Relaxed structures: P42/mnm MgF2(100) on Immm RbO(011)

4 cells of MgF2(100) on 3 of RbO(011), with [012] along [31-1]; the film is strained by +2.6% and +0.4% in the plane and −1.3% along its normal. The learned potential PET-MAD placed the film on the substrate, for up to three pairs of terminations. DFT then relaxed up to 6 Å on each side of the interface, with the rest of the substrate held and the rest of the film rigid, and the same atoms of each slab alone.

The interface (64 F, 32 Mg, 24 O and 24 Rb atoms), relaxed in r2SCAN+rVV10:
144
Lattice="-6.21 -4.6033 0 6.21 -4.6033 0 0 0 50.4" pbc="T T F"
Rb -0.013 -7.579 7.009
Rb -2.083 -2.975 7.009
Rb 2.057 -2.975 7.009
O -4.156 -4.752 7.564
O -0.016 -4.752 7.564
O 4.124 -4.752 7.564
O -4.157 -3.763 8.713
O -0.017 -3.763 8.713
O 4.123 -3.763 8.713
Rb -2.082 -5.559 9.254
Rb 2.059 -5.559 9.254
Rb -0.011 -0.956 9.254
Rb -4.14 -3.698 11.576
Rb 0 -3.698 11.576
Rb 4.14 -3.698 11.576
O -2.07 -5.503 12.112
O 2.07 -5.503 12.112
O 0 -0.9 12.112
O 0 -9.127 13.268
O -2.07 -4.524 13.268
O 2.07 -4.524 13.268
Rb 0 -6.329 13.805
Rb -2.07 -1.726 13.805
Rb 2.07 -1.725 13.805
Rb 0 -9.058 16.117
Rb -2.07 -4.454 16.117
Rb 2.07 -4.454 16.117
O 0 -6.26 16.653
O -2.07 -1.656 16.653
O 2.07 -1.656 16.653
O -4.14 -5.28 17.809
O 0 -5.28 17.809
O 4.14 -5.28 17.809
Rb -2.069 -7.081 18.36
Rb 2.07 -7.078 18.361
Rb -0.001 -2.478 18.36
Rb -4.149 -5.21 20.687
Rb -0.004 -5.218 20.694
Rb 4.126 -5.218 20.694
O -2.07 -7.034 21.264
O 2.062 -7.036 21.279
O -0.017 -2.431 21.265
O -2.072 -6.003 22.356
O 2.061 -6.005 22.371
O -0.016 -1.4 22.356
Rb 2.061 -3.205 22.912
Rb -0.006 -7.841 22.951
Rb -2.081 -3.238 22.952
F -4.143 -4.382 25.419
F -1.032 -4.332 25.472
F 2.067 -4.277 25.531
F 5.167 -4.331 25.474
Mg -2.591 -5.029 26.362
Mg 0.514 -5.001 26.394
Mg 3.62 -5 26.394
Mg 0.516 -0.426 26.362
F -4.143 -6.086 27.207
F -1.034 -6.089 27.201
F 2.067 -6.092 27.193
F -1.041 -1.486 27.2
F 0.517 -8.334 27.822
F -2.593 -3.731 27.822
F 0.511 -3.727 27.856
F 3.623 -3.727 27.856
Mg -1.033 -7.379 28.682
Mg 2.067 -7.385 28.674
Mg -1.043 -2.775 28.682
Mg 2.067 -2.77 28.689
F 0.519 -6.445 29.549
F 3.616 -6.445 29.549
F -2.587 -6.441 29.555
F 0.511 -1.838 29.555
F -4.143 -4.148 30.095
F -1.04 -4.146 30.099
F 2.067 -4.144 30.103
F 5.175 -4.146 30.099
Mg -2.59 -5.072 30.97
Mg 0.515 -5.072 30.97
Mg 3.62 -5.072 30.97
Mg 0.515 -0.468 30.97
F -4.143 -5.993 31.843
F -1.038 -5.993 31.843
F 2.067 -5.993 31.843
F -1.038 -1.39 31.843
F 0.515 -8.295 32.36
F -2.591 -3.692 32.36
F 0.514 -3.692 32.36
F 3.62 -3.692 32.36
Mg -1.038 -7.373 33.232
Mg 2.067 -7.373 33.232
Mg -1.038 -2.77 33.232
Mg 2.067 -2.77 33.232
F -2.59 -6.451 34.106
F 0.515 -6.451 34.106
F 3.62 -6.451 34.106
F 0.515 -1.847 34.106
F -4.143 -4.153 34.619
F -1.038 -4.153 34.619
F 2.067 -4.153 34.619
F 5.172 -4.153 34.619
Mg -2.59 -5.072 35.497
Mg 0.515 -5.072 35.497
Mg 3.62 -5.072 35.497
Mg 0.515 -0.468 35.497
F -4.143 -5.993 36.37
F -1.038 -5.993 36.37
F 2.067 -5.993 36.37
F -1.038 -1.39 36.37
F 0.515 -8.295 36.887
F -2.591 -3.692 36.887
F 0.514 -3.692 36.887
F 3.62 -3.692 36.887
Mg -1.038 -7.373 37.759
Mg 2.067 -7.373 37.759
Mg -1.038 -2.77 37.759
Mg 2.067 -2.77 37.759
F -2.59 -6.454 38.641
F 0.515 -6.454 38.641
F 3.62 -6.454 38.641
F 0.515 -1.851 38.641
F -4.144 -4.147 39.166
F -1.039 -4.147 39.166
F 2.066 -4.147 39.166
F 5.171 -4.147 39.166
Mg -2.591 -5.071 40.042
Mg 0.514 -5.071 40.042
Mg 3.619 -5.071 40.042
Mg 0.514 -0.468 40.042
F -4.144 -6.011 40.913
F -1.039 -6.011 40.913
F 2.066 -6.011 40.913
F -1.039 -1.407 40.913
F 0.515 -8.382 41.515
F -2.59 -3.779 41.515
F 0.515 -3.779 41.515
F 3.62 -3.779 41.515
Mg -1.04 -7.308 42.357
Mg 2.066 -7.308 42.357
Mg -1.04 -2.704 42.357
Mg 2.066 -2.704 42.357
F -2.592 -6.711 43.312
F 0.513 -6.711 43.312
F -2.592 -2.108 43.312
F 0.513 -2.108 43.312

The strained slab of P42/mnm MgF2(100) alone (64 F and 32 Mg atoms), relaxed in r2SCAN+rVV10:
96
Lattice="-6.21 -4.6033 0 6.21 -4.6033 0 0 0 32" pbc="T T F"
F -4.143 -4.388 7.071
F -1.038 -4.388 7.071
F 2.067 -4.388 7.071
F 5.172 -4.388 7.071
Mg -2.59 -4.994 8.011
Mg 0.515 -4.994 8.011
Mg 3.62 -4.994 8.011
Mg 0.514 -0.391 8.011
F -4.143 -6.068 8.854
F -1.038 -6.068 8.854
F 2.067 -6.069 8.853
F -1.038 -1.465 8.854
F 0.515 -8.306 9.46
F -2.59 -3.703 9.46
F 0.515 -3.703 9.46
F 3.62 -3.703 9.46
Mg -1.037 -7.364 10.319
Mg 2.068 -7.364 10.319
Mg -1.037 -2.761 10.319
Mg 2.068 -2.761 10.319
F -2.59 -6.44 11.197
F 0.515 -6.44 11.197
F 3.62 -6.44 11.197
F 0.515 -1.837 11.197
F -4.142 -4.141 11.725
F -1.037 -4.141 11.725
F 2.068 -4.141 11.725
F 5.173 -4.141 11.725
Mg -2.59 -5.061 12.606
Mg 0.515 -5.061 12.606
Mg 3.62 -5.061 12.606
Mg 0.515 -0.457 12.606
F -4.142 -5.982 13.479
F -1.037 -5.982 13.479
F 2.068 -5.982 13.479
F -1.037 -1.379 13.479
F 0.515 -8.284 13.996
F -2.59 -3.681 13.996
F 0.515 -3.681 13.996
F 3.62 -3.681 13.996
Mg -1.038 -7.362 14.868
Mg 2.067 -7.362 14.868
Mg -1.038 -2.759 14.868
Mg 2.067 -2.759 14.868
F -2.59 -6.44 15.742
F 0.515 -6.44 15.742
F 3.62 -6.44 15.742
F 0.515 -1.836 15.742
F -4.143 -4.142 16.255
F -1.038 -4.142 16.255
F 2.068 -4.142 16.255
F 5.173 -4.142 16.255
Mg -2.59 -5.061 17.133
Mg 0.515 -5.061 17.133
Mg 3.62 -5.061 17.133
Mg 0.515 -0.457 17.133
F -4.142 -5.982 18.006
F -1.037 -5.982 18.006
F 2.068 -5.982 18.006
F -1.037 -1.379 18.006
F 0.515 -8.284 18.523
F -2.59 -3.681 18.523
F 0.515 -3.681 18.523
F 3.62 -3.681 18.523
Mg -1.038 -7.362 19.395
Mg 2.067 -7.362 19.395
Mg -1.038 -2.759 19.395
Mg 2.067 -2.759 19.395
F -2.59 -6.443 20.277
F 0.515 -6.443 20.277
F 3.62 -6.443 20.277
F 0.515 -1.84 20.277
F -4.143 -4.136 20.802
F -1.038 -4.136 20.802
F 2.067 -4.136 20.802
F 5.172 -4.136 20.802
Mg -2.591 -5.06 21.678
Mg 0.514 -5.06 21.678
Mg 3.619 -5.06 21.678
Mg 0.514 -0.457 21.678
F -4.143 -6 22.549
F -1.038 -6 22.549
F 2.067 -6 22.549
F -1.038 -1.396 22.549
F 0.515 -8.371 23.151
F -2.59 -3.768 23.151
F 0.515 -3.768 23.151
F 3.621 -3.768 23.151
Mg -1.039 -7.297 23.993
Mg 2.066 -7.297 23.993
Mg -1.039 -2.693 23.993
Mg 2.066 -2.693 23.993
F -2.591 -6.7 24.948
F 0.514 -6.7 24.948
F -2.591 -2.097 24.948
F 0.514 -2.097 24.948
